Relaxed surfaces of NaPb2S3 (Immm)

Miller indices refer to the conventional cell with roughly a = 4.1 Å, b = 5.7 Å, c = 12.5 Å. A slab's termination, or an adsorbate's site, needn't be the most stable one. Unless it was free, the lattice is the bulk crystal's, which may come from another functional.

A (103) slab (5 Na, 10 Pb and 15 S atoms), relaxed in r2SCAN:
30
Lattice="5.7018 0 0 -2.8509 8.755 0 0 0 26.5741" pbc="T T F"
S 2.851 0.01 7.369
S 0 2.934 7.522
Na 2.851 2.97 7.476
S 2.851 5.907 7.522
Pb 0 5.982 7.534
Pb 0 0.151 7.58
S 0 0.116 10.291
Na 2.851 0.111 10.309
Pb 0 2.985 10.265
S 0 5.913 10.275
S 2.851 3.067 10.422
Pb 2.851 5.967 10.376
Pb 0 0.138 13.317
S 2.851 0.164 13.259
S 0 3.017 13.315
Pb 2.851 3.043 13.257
Na 0 5.968 13.287
S 2.851 5.968 13.287
S 0 0.115 16.152
Pb 2.851 5.969 16.199
Pb 2.851 0.196 16.309
Na 0 3.07 16.266
S 2.851 3.066 16.283
S 0 6.023 16.299
Pb 2.851 3.03 18.994
Pb 0 5.954 19.04
Na 0 0.211 19.098
S 2.851 0.247 19.052
S 2.851 6.029 19.052
S 0 3.171 19.205

A (105) slab (10 Na, 20 Pb and 30 S atoms), relaxed in r2SCAN:
60
Lattice="5.7018 0 0 0 24.0012 0 0 0 25.4645" pbc="T T F"
Na 0 0.149 7.491
S 2.851 0.081 7.508
S 0 2.869 8.181
Pb 0 15.035 8.196
S 2.851 15.002 8.194
Pb 2.851 2.791 8.266
S 0 17.657 8.727
S 2.851 5.639 8.804
Pb 0 5.667 9.029
Pb 2.851 17.672 8.998
Na 2.851 8.419 9.589
Na 0 20.407 9.631
S 2.851 20.515 9.588
S 0 8.431 9.663
Pb 2.851 23.214 10.013
S 2.851 11.367 10.197
S 0 23.28 10.222
Pb 0 11.171 10.262
Pb 2.851 14.112 10.828
S 0 14.202 10.832
S 2.851 2.065 10.877
Pb 0 2.097 10.954
Na 0 17.006 11.623
S 2.851 17.062 11.614
Na 2.851 4.944 11.656
S 0 4.97 11.652
Pb 2.851 19.859 12.326
Pb 0 7.735 12.359
S 0 19.814 12.445
S 2.851 7.797 12.518
S 0 10.662 12.947
S 2.851 22.647 13.02
Pb 2.851 10.725 13.105
Pb 0 22.602 13.138
Na 2.851 1.454 13.841
Na 0 13.516 13.808
S 2.851 13.49 13.812
S 0 1.397 13.85
Pb 2.851 16.362 14.511
Pb 0 4.347 14.636
S 2.851 4.257 14.633
S 0 16.395 14.587
Pb 2.851 7.289 15.203
S 2.851 19.181 15.243
S 0 7.093 15.267
Pb 0 19.247 15.452
S 2.851 10.028 15.802
Na 2.851 22.054 15.834
Na 0 10.041 15.876
S 0 21.946 15.877
Pb 2.851 12.793 16.435
Pb 0 0.788 16.467
S 2.851 0.802 16.737
S 0 12.82 16.661
Pb 0 15.669 17.198
Pb 2.851 3.424 17.268
S 0 3.457 17.27
S 2.851 15.591 17.284
Na 2.851 18.311 17.974
S 0 18.379 17.957

A (010) slab (5 Na, 10 Pb and 15 S atoms), relaxed in r2SCAN:
30
Lattice="4.1038 0 0 0 12.4509 0 0 0 26.2236" pbc="T T F"
S 2.052 6.225 7.327
Na 0 0 7.405
S 2.052 2.135 7.472
Pb 0 4.168 7.496
Pb 0 8.283 7.496
S 2.052 10.316 7.472
S 0 0 10.235
Pb 2.052 2.019 10.229
S 0 4.087 10.203
Na 2.052 6.225 10.229
S 0 8.364 10.203
Pb 2.052 10.432 10.229
Na 0 0 13.112
S 2.052 2.124 13.112
Pb 0 4.184 13.112
S 2.052 6.225 13.112
Pb 0 8.267 13.112
S 2.052 10.327 13.112
S 0 0 15.989
Pb 2.052 2.019 15.994
S 0 4.087 16.021
Na 2.052 6.225 15.995
S 0 8.364 16.021
Pb 2.052 10.432 15.994
Pb 0 4.168 18.727
Pb 0 8.283 18.727
Na 0 0 18.818
S 2.052 2.135 18.751
S 2.052 10.316 18.751
S 2.052 6.225 18.896

A (101) slab (4 Na, 8 Pb and 12 S atoms), relaxed in r2SCAN:
24
Lattice="5.7018 0 0 -2.8509 6.5549 0 0 0 29.1311" pbc="T T F"
S 0 1.321 7.45
Pb 2.851 1.111 7.57
S 0 5.311 8.813
Na 2.851 5.319 8.778
Pb 0 2.575 9.86
S 2.851 2.566 9.884
Pb 0 6.462 11.334
S 0 0.082 11.355
Na 2.851 3.943 12.598
S 0 3.972 12.632
S 2.851 1.332 13.946
Pb 0 1.399 13.95
Pb 0 5.288 15.181
S 2.851 5.354 15.185
S 0 2.715 16.499
Na 2.851 2.744 16.533
S 2.851 0.049 17.776
Pb 0 0.225 17.797
S 2.851 4.12 19.247
Pb 0 4.112 19.271
S 0 1.376 20.319
Na 2.851 1.367 20.353
Pb 2.851 5.575 21.561
S 0 5.366 21.681
